Relaxed structures: Al3Hf on amorphous HfSiO4

The learned potential PET-MAD made the oxide and the electrode by melting and quenching. DFT then relaxed the atoms toward forces of 0.1 eV/Å.

A periodic stack of oxide and electrode (Al50Hf36O76Si19), relaxed in r2SCAN:
181
Lattice="10.5 0 0 0 10.5 0 0 0 26.7648" pbc="T T T"
O 5.09 3.556 0.016
Si 6.236 6.513 0.002
Si 3.502 3.834 0.15
O 7.102 5.122 0.134
O 3.027 8.093 0.103
Si 6.696 3.55 0.235
Si 2.621 9.67 0.216
O 2.986 5.376 0.33
O 7.047 7.835 0.417
O 10.335 5.788 0.863
Si 10.072 9.995 0.872
O 6.418 10.498 0.864
Si 3.468 6.782 1.013
O 3.689 0.018 1.09
O 5.056 6.546 1.148
O 1.238 9.933 1.137
O 3.145 3.064 1.545
O 7.33 2.965 1.595
O 9.34 8.783 1.598
O 9.831 0.834 1.766
Si 5.107 0.141 1.862
Hf 7.409 8.863 2.053
O 0.192 3.035 2.214
O 2.791 7.026 2.44
Hf 0.144 4.967 2.606
O 5.103 1.391 2.842
Hf 8.74 2.341 2.772
O 5.287 9.291 2.808
Hf 1.065 0.961 2.964
Si 3.129 3.402 3.106
O 7.866 0.167 3.285
O 2.078 4.6 3.337
O 7.126 7.543 3.458
O 9.012 4.311 3.611
O 2.606 2.018 3.814
O 4.466 3.707 3.993
O 1.177 9.979 4.139
O 0.506 6.434 4.191
O 10.233 1.622 4.342
Hf 2.684 6.388 4.328
O 4.709 6.462 4.489
O 7.574 2.32 4.58
Si 7.516 0.667 4.78
Hf 4.55 1.587 4.787
Hf 4.891 8.78 4.768
Si 7.333 7.183 5.018
O 6.038 0.202 5.215
O 3.038 8.11 5.219
O 3.601 10.438 5.226
O 7.055 5.588 5.322
O 8.847 7.635 5.305
Hf 8.584 4.132 5.637
Si 10.233 6.875 5.591
Hf 5.068 4.848 5.716
O 8.623 0.307 5.909
Si 9.917 1.302 5.929
O 6.332 8.088 5.907
O 3.026 5.216 6.033
Hf 1.815 9.501 5.983
O 9.838 5.487 6.316
O 4.619 2.784 6.421
O 0.694 7.89 6.376
O 9.652 2.739 6.561
O 0.617 0.582 6.77
Al 2.714 5.102 7.811
Al 7.142 3.448 7.966
Al 4.304 2.731 8.25
Al 3.504 9.762 8.417
Al 0.622 0.883 8.659
Al 5.282 5.267 8.781
Al 0.809 6.472 9.17
Al 3.485 7.221 9.205
Al 5.628 0.443 9.34
Al 1.349 3.377 9.364
Al 8.566 1.337 9.479
Al 6.259 7.877 9.536
Al 9.202 7.996 9.848
Al 7.767 5.578 9.903
Al 1.401 9.177 9.989
Hf 3.013 1.186 10.437
Hf 6.349 3.069 10.444
Al 3.589 4.009 10.666
Al 9.489 3.462 10.834
Al 7.424 9.874 11.083
Hf 4.207 9.078 11.322
Al 0.175 1.059 11.441
Al 2.195 7.01 11.534
Al 10.243 5.862 11.64
Hf 5.1 6.138 11.83
Al 5.461 0.963 12.033
Al 7.703 7.277 12.151
Al 7.637 4.531 12.489
Al 1.613 9.532 12.611
Al 2.172 2.405 12.71
Hf 8.232 1.675 12.802
Al 2.495 4.898 13.068
Hf 9.334 9.351 13.076
Hf 4.988 3.47 13.241
Hf 6.286 9.174 13.619
Hf 10.332 3.878 13.812
Al 3.52 7.87 13.853
Hf 3.659 0.229 13.99
Al 9.727 6.697 14.048
Al 0.462 1.045 14.303
Al 6.681 6.099 14.504
Al 7.77 3.407 14.939
Al 4.173 5.525 15.009
Al 5.833 1.594 15.086
Al 1.503 5.987 15.21
Hf 2.706 2.938 15.423
Hf 0.725 8.84 15.479
Al 8.285 8.264 15.631
Hf 8.469 0.522 15.898
Al 5.612 9.747 16.257
Al 2.926 0.258 16.64
Hf 8.705 5.585 16.571
Hf 3.543 7.889 16.723
Hf 5.852 4.162 16.81
Al 0.591 1.443 17.014
Al 0.62 4.083 16.981
Al 6.346 7.119 17.238
Al 3.139 5.006 17.516
Al 8.774 2.926 17.688
Al 1.08 6.69 17.664
Al 6.436 1.51 17.842
Al 4.009 2.284 17.935
Al 1.383 9.3 18.299
Hf 9.188 7.853 18.511
Al 7.038 9.552 18.558
Al 4.413 10.042 18.719
Al 9.636 0.161 18.76
Si 7.855 4.995 19.009
O 8.876 3.617 19.45
O 6.707 5.012 20.174
O 9.767 1.085 20.311
O 9.53 7.266 20.299
O 1.599 2.476 20.47
Hf 10.301 3.263 20.908
O 3.82 3.615 21.323
O 7.611 0.181 21.455
O 6.103 2.329 21.568
O 9.77 5.04 21.647
Si 9.103 0.712 21.746
Hf 5.667 4.275 21.74
Si 9.964 6.651 21.713
Si 2.577 2.72 21.762
O 1.024 6.938 22.066
Si 6.384 0.914 22.237
O 9.16 2.302 22.335
O 5.16 10.399 22.375
O 1.402 3.591 22.596
O 2.943 1.513 22.812
O 9.077 7.448 22.819
O 9.854 10.284 22.778
O 4.624 5.608 22.938
O 6.5 7.414 23.162
O 7.024 4.262 23.285
O 1.855 9.408 23.25
O 7.097 1.28 23.727
Hf 1.888 7.4 23.723
Hf 3.652 10.299 23.652
Si 5.125 6.857 23.797
O 3.907 7.983 23.788
Si 7.906 7.735 23.899
Hf 8.238 3.094 24.073
Hf 1.116 3.504 24.543
O 7.704 9.221 24.532
Hf 0.365 10.233 24.469
O 0.232 1.735 24.606
O 1.336 5.645 24.708
O 9.707 4.252 24.953
O 0.44 8.035 25.029
O 5.025 0.006 25.14
O 8.313 6.745 25.118
O 5.425 6.532 25.368
Hf 6.859 0.211 25.488
O 2.305 10.305 25.542
O 2.68 3.196 25.708
Hf 10.113 6.208 25.707
O 7.326 2.525 25.863
O 9.619 10.258 26.138

A periodic stack of oxide and electrode (Al50Hf36O76Si19), relaxed in r2SCAN:
181
Lattice="10.5 0 0 0 10.5 0 0 0 26.5594" pbc="T T T"
O 6.16 1.035 0.113
Si 1.813 7.222 0.053
Hf 5.764 3.121 0.176
O 9.015 8.259 0.301
O 3.909 10.337 0.347
O 9.291 0.733 0.521
O 5.479 6.538 0.452
O 6.146 9.021 0.681
O 4.107 4.341 0.996
O 1.707 8.54 1.027
Si 5.375 10.409 1.02
Hf 2.162 0.19 1.255
O 9.014 6.025 1.409
O 2.097 6.193 1.494
Si 5.696 7.691 1.534
O 0.209 3.836 1.74
Hf 2.148 3.916 1.846
O 2.621 1.97 1.909
O 6.621 3.842 2.025
Si 9.344 0.784 2.142
O 4.344 8.047 2.351
O 6.92 7.376 2.509
Hf 8.736 8.027 2.479
O 5.303 0.165 2.594
O 0.419 0.467 2.592
Hf 8.972 4.151 2.61
O 8.509 9.952 2.55
O 8.824 2.159 2.776
Hf 2.266 7.594 2.907
O 2.564 9.657 3.145
O 0.221 7.899 3.421
Si 6.003 4.093 3.544
O 5.079 5.471 3.558
O 2.329 4.279 3.757
O 5.253 2.775 4.094
O 9.846 5.123 4.093
Hf 4.583 9.556 4.062
Hf 1.441 0.416 4.454
O 7.311 4.402 4.476
O 3.332 7.202 4.589
O 8.543 8.304 4.638
Si 4.828 6.513 4.803
O 5.708 7.931 4.82
O 1.059 2.245 4.876
Si 10.153 8.254 4.977
O 3.38 0.358 5.133
Si 1.983 3.558 5.19
O 5.974 10.392 5.286
O 0.312 9.644 5.427
Si 10.25 5.414 5.626
Al 7.02 8.9 5.724
Hf 4.809 1.799 5.766
O 0.122 6.997 5.846
O 3.289 3.057 5.976
O 1.052 4.572 6.061
O 5.274 5.716 6.117
Hf 6.904 4.698 6.628
O 8.974 5.173 6.62
O 6.161 2.869 6.824
Al 7.704 8.361 8.12
Al 8.893 5.941 8.353
Al 5.795 2.699 8.696
Al 6.326 0.085 9.037
Al 3.63 0.689 9.034
Al 5.057 8.29 9.095
Al 2.13 6.318 9.165
Al 1.023 0.24 9.423
Al 8.125 3.683 9.502
Al 4.115 4.624 9.469
Al 6.449 5.921 9.476
Hf 10.293 7.966 9.573
Al 8.915 0 9.685
Al 2.498 8.737 10.325
Al 10.315 2.46 10.471
Al 10.22 5.249 10.503
Al 7.175 8.291 10.959
Al 4.481 2.273 11.082
Hf 7.162 1.663 11.335
Hf 4.416 6.879 11.414
Hf 4.814 9.988 11.409
Al 3.03 4.239 11.914
Al 1.579 6.596 11.924
Al 0.193 9.404 11.928
Hf 2.046 1.205 12.128
Al 8.111 4.312 12.153
Al 9.7 1.271 12.725
Hf 9.184 7.051 12.702
Hf 0.394 4.095 12.993
Al 5.504 3.593 13.25
Al 2.739 8.949 13.155
Al 7.741 9.778 13.156
Al 6.543 6.128 13.307
Al 4.977 0.873 13.744
Al 5.326 8.402 13.686
Al 2.943 2.948 14.325
Hf 3.668 5.921 14.28
Hf 7.858 2.409 14.44
Al 0.921 6.834 14.488
Al 8.79 5.153 14.762
Hf 10.303 9.607 14.774
Al 0.386 2.017 14.953
Al 1.131 4.546 15.645
Hf 7.342 7.632 15.574
Al 6.259 4.704 15.702
Al 2.772 8.364 15.735
Al 7.568 10.492 15.723
Al 5.102 9.661 16.045
Hf 2.491 0.648 16.202
Hf 5.179 2.012 16.279
Al 9.873 6.943 16.611
Al 3.69 4.313 16.75
Al 8.985 3.401 16.858
Al 4.76 6.902 17.096
Al 10.193 0.947 17.356
Hf 2.004 6.356 17.511
Al 1.002 9.049 17.604
Al 8.831 9.158 17.608
Al 7.462 1.225 17.993
Al 7.54 5.881 18.012
Hf 1.435 3.029 18.1
Al 6.295 3.585 18.319
Al 6.418 8.595 18.272
Hf 3.704 9.38 18.447
Al 10.168 5.194 18.598
Si 4.192 1.937 18.829
O 2.716 2.48 19.6
Hf 9.127 2.873 19.644
O 5.164 3.079 19.801
O 4.291 0.544 19.86
O 3.224 8.823 20.449
O 7.53 2.901 21.139
O 1.866 6.413 21.078
Hf 1.456 2.182 21.193
Si 3.06 7.484 21.3
O 9.979 1.979 21.447
O 4.504 6.739 21.365
Hf 5.59 3.147 21.74
Hf 3.87 10.422 21.726
O 1.805 0.2 21.996
O 3.771 2.04 22.214
O 1.596 3.929 22.199
O 8.129 10.221 22.211
Si 1.228 5.502 22.299
Hf 8.324 1.664 22.499
O 6.52 5.25 22.475
O 10.17 5.835 22.505
O 5.596 9.625 22.571
O 4.252 4.516 22.655
Si 5.061 5.944 22.66
O 2.761 8.189 22.789
O 7.593 7.649 22.874
Si 7.137 9.18 22.928
O 6.262 1.758 23.159
Hf 8.366 5.82 23.275
O 8.528 3.698 23.657
O 2.099 5.88 23.655
O 1.492 1.892 23.92
Hf 3.274 3.26 23.945
O 4.604 6.858 23.935
Hf 1.632 10.204 23.972
O 3.643 10.452 23.962
Si 2.98 7.183 24.165
O 10.275 9.642 24.443
Hf 5.441 0.533 24.527
O 8.564 1.372 24.589
O 7.087 9.628 24.578
Si 8.7 2.934 25.082
O 2.163 8.263 25.131
O 4.541 2.214 25.154
O 8.531 6.145 25.211
O 5.106 4.581 25.328
Si 1.101 2.332 25.468
Hf 8.827 9.997 25.638
O 10.193 3.065 25.655
O 2.212 3.439 25.819
O 3.121 6.361 25.867
O 1.326 0.805 26.061
O 7.603 3.386 26.146
O 0.416 6.575 26.115
Si 4.408 5.503 26.443
Si 9.35 6.657 26.494

A periodic stack of oxide and electrode (Al50Hf36O76Si19), relaxed in r2SCAN:
181
Lattice="10.5 0 0 0 10.5 0 0 0 27.6097" pbc="T T T"
O 8.962 3.651 0.014
O 1.538 3.184 0.401
Si 8.567 8.824 0.393
O 5.139 7.655 0.48
O 8.281 10.44 0.573
O 0.895 0.4 0.706
Hf 7.198 4.236 0.651
O 3.959 1.821 0.935
Hf 10.308 4.444 1.143
O 2.27 7.917 1.256
O 6.775 2.189 1.453
Si 7.238 0.601 1.61
Hf 4.395 8.962 1.719
O 5.887 10.236 1.709
Hf 1.787 1.716 1.789
O 8.359 7.975 1.753
O 5.472 4.585 1.947
O 8.464 5.1 2.01
O 0.052 2.805 2.45
O 0.29 6.284 2.457
O 2.922 10.332 2.539
Hf 4.928 2.702 2.575
Si 1.652 7.199 2.601
O 8.115 0.508 3.034
O 2.946 2.965 3.114
O 2.879 6.316 3.178
Hf 8.729 6.728 3.243
O 5.009 8.035 3.369
O 1.194 8.541 3.508
Hf 4.829 5.885 3.583
Si 1.974 9.957 3.803
O 1.154 0.903 3.88
O 5.083 1.288 3.872
O 6.841 6.367 3.921
Hf 9.552 2.126 4.139
O 7.816 3.009 4.341
O 8.372 8.502 4.334
O 5.317 3.953 4.439
Si 8.162 10.104 4.435
Hf 2.167 2.828 4.974
O 2.919 9.67 5.101
O 6.687 10.05 5.11
O 9.255 0.466 5.216
O 9.335 5.829 5.221
Hf 6.32 7.961 5.23
O 0.182 3.242 5.312
Si 6.596 3.426 5.333
O 4.598 6.657 5.501
Hf 4.838 0.478 5.622
O 2.376 4.583 5.646
O 1.355 7.018 6.127
O 3.305 1.769 6.173
Hf 3.089 7.879 6.183
O 6.152 2.13 6.25
O 7.16 4.555 6.338
Hf 0.653 5.218 6.418
O 4.959 9.006 6.448
Si 8.235 5.765 6.469
O 7.421 7.138 6.639
O 9.282 5.402 7.69
Al 6.3 1.737 8.06
Al 4.846 9.753 8.162
Hf 3.187 1.636 8.269
Al 2.468 9.226 8.718
Al 0.657 2.92 8.808
Al 2.485 4.73 8.952
Al 8.652 1.161 9.243
Al 9.213 4.658 9.387
Al 4.864 3.586 9.487
Al 6.957 9.756 9.472
Al 0.819 0.535 9.627
Al 6.505 5.698 10.214
Al 2.123 7.089 10.202
Hf 4.827 8.091 10.445
Al 4.912 1.039 10.476
Al 7.298 3.006 10.513
Al 3.913 5.477 11.118
Hf 2.631 2.686 11.219
Al 7.708 7.994 11.227
Al 0.8 4.918 11.251
Hf 9.873 2.399 11.43
Hf 2.503 9.76 11.524
Al 0.037 7.499 11.806
Al 9.954 10.005 11.851
Hf 7.243 0.428 12.026
Hf 8.586 5.297 12.078
Hf 5.529 3.583 12.604
Al 6.028 6.512 12.921
Al 4.398 1.166 12.961
Al 5.236 9.108 13.025
Al 2.912 7.383 13.1
Al 1.396 1.127 13.2
Al 2.675 4.728 13.272
Al 8.004 2.94 13.594
Hf 8.16 8.467 13.965
Al 9.298 0.718 14.072
Hf 0.254 3.563 14.125
Al 10.349 6.28 14.091
Hf 0.809 8.972 14.217
Al 3.261 10.264 14.748
Al 4.73 5.176 14.916
Hf 3.226 2.73 15.044
Hf 6.251 0.197 15.093
Hf 7.587 5.452 15.184
Al 6.021 2.974 15.524
Hf 4.534 7.92 15.509
Al 1.014 1.07 15.741
Hf 2.126 5.903 15.76
Al 8.822 2.479 16.161
Al 9.887 7.519 16.34
Al 7.241 8.265 16.62
Al 9.96 4.89 16.72
Al 1.771 8.943 16.808
Hf 9.32 10.201 16.788
Al 3.679 1.069 17.258
Al 1.442 3.277 17.3
Al 4.128 4.01 17.382
Al 5.734 6.118 17.419
Al 6.948 1.355 17.7
Al 7.202 4.015 17.753
Al 5.275 9.478 17.962
Al 3.401 7.187 18.103
Al 0.898 6.406 18.425
Al 1.001 0.827 18.454
Al 10.416 8.766 18.937
Al 7.669 9.645 18.992
Al 2.874 9.656 19.181
O 0.209 4.947 20.516
O 8.235 4.157 20.93
O 7.344 9.681 20.858
O 2.697 3.502 20.964
O 8.424 6.802 20.964
Si 9.243 5.4 21.185
O 5.121 0.839 21.435
Si 1.451 4.405 21.502
O 5.734 3.677 21.594
Si 6.656 0.414 21.732
O 7.585 1.735 21.698
Si 7.291 3.318 21.93
Hf 4.215 2.577 21.959
O 2.034 5.764 22.157
Hf 7.573 8.081 22.241
O 0.769 3.507 22.689
O 9.58 5.43 22.75
O 1.755 8.297 22.845
O 5.892 7.303 22.875
O 6.845 10.119 23.195
Si 1.961 6.795 23.385
O 7.592 3.665 23.489
O 1.766 1.303 23.557
O 3.212 3.453 23.677
O 8.86 7.755 23.676
O 5.279 2.052 23.81
Si 1.648 2.877 23.878
Hf 2.182 9.895 23.896
Si 9.571 6.334 24.068
O 3.46 6.678 24.084
Si 5.077 6.752 24.166
O 4.093 9.789 24.154
O 5.687 5.202 24.406
O 0.681 6.465 24.405
Hf 5.591 0.317 24.674
Si 7.226 4.528 24.807
O 8.482 5.542 25.052
O 1.161 3.335 25.344
Hf 4.537 3.435 25.288
O 5.532 7.557 25.483
O 1.504 9.415 25.57
O 3.755 1.699 25.949
O 6.573 3.553 25.972
O 3.281 4.465 26.382
O 5.763 0.49 26.659
Si 1.718 4.135 26.677
O 7.474 8.349 26.898
Si 6.221 7.33 26.96
O 0.772 5.331 27.198
O 6.744 5.829 27.194
Si 4.27 0.843 27.251
O 10.059 8.56 27.49
Hf 1.393 9.229 27.51
O 3.497 9.959 27.55
